Computed properties of SrPd2InSi (P4/nmm)

The starting structure is a guess, made by putting other elements into another crystal's structure, and relaxing or resizing it with learned potentials.

Method
We optimised the atoms and lattice with plane-wave r2SCAN in our DFT code, keeping the symmetry. We then ran the hybrid HSE06 (our DFT code) on the result. For comparison we relaxed it with PBEsol (our DFT code) and the machine-learned potential PET-OMat-S.

Computing times, on virtual CPUs of a shared AMD EPYC server
Method | k-points | One run
r2SCAN (our DFT code) | 8×8×3 | 63 s on 1 CPU
r2SCAN (VASP) | 8×8×3 | not given
PBEsol (our DFT code) | 8×8×3 | 48 s on 1 CPU
LAK (VASP) | 8×8×3 | not given
MS-B86bl (VASP) | 8×8×3 | not given
HSE06 (our DFT code) | 8×8×3 | 2.3 min on 8 CPUs
PET-OMat-S | n/a | under 1 s on 1 CPU
One run is the wall time to compute the 10-atom cell from scratch, at fixed geometry with those k-points, plus any analysis of its bands, orbitals and charges, which differs between methods.

HSE06 tends to make a metal's bands too wide and its moments too large, so a GGA is often nearer to measurement. The density of states is a broadened average over interpolated bands, and can be 20% or more from the value at the Fermi level itself. The k-mesh alone can make changes of about 3% in the density of states, so its trend here is hardly resolved.

Properties
Method | Formation energy (eV/atom) | Bulk modulus (GPa) | Density of states within 0.4 eV of E_F (states/eV per atom) | Shear modulus (GPa)
r2SCAN | −0.765 | n/a | 0.50 | n/a
PBEsol | −0.740 | 93 | 0.53 | 30
PET-OMat-S | −0.723 | 80 | n/a | 27
HSE06 | n/a | n/a | 0.44 | n/a

Stability
At 0 K, PBEsol finds no imaginary vibration at the zone centre.

Structure
The crystal is tetragonal (P4/nmm). Its primitive cell in fractional coordinates:
a, b, c = 4.395, 4.395, 10.683 Å; α, β, γ = 90°, 90°, 90°
Si 0.5 0 0.8921
Si 0 0.5 0.1079
Sr 0.5 0 0.2337
Sr 0 0.5 0.7663
Pd 0 0 0
Pd 0.5 0.5 0
Pd 0.5 0 0.667
Pd 0 0.5 0.333
In 0 0 0.5
In 0.5 0.5 0.5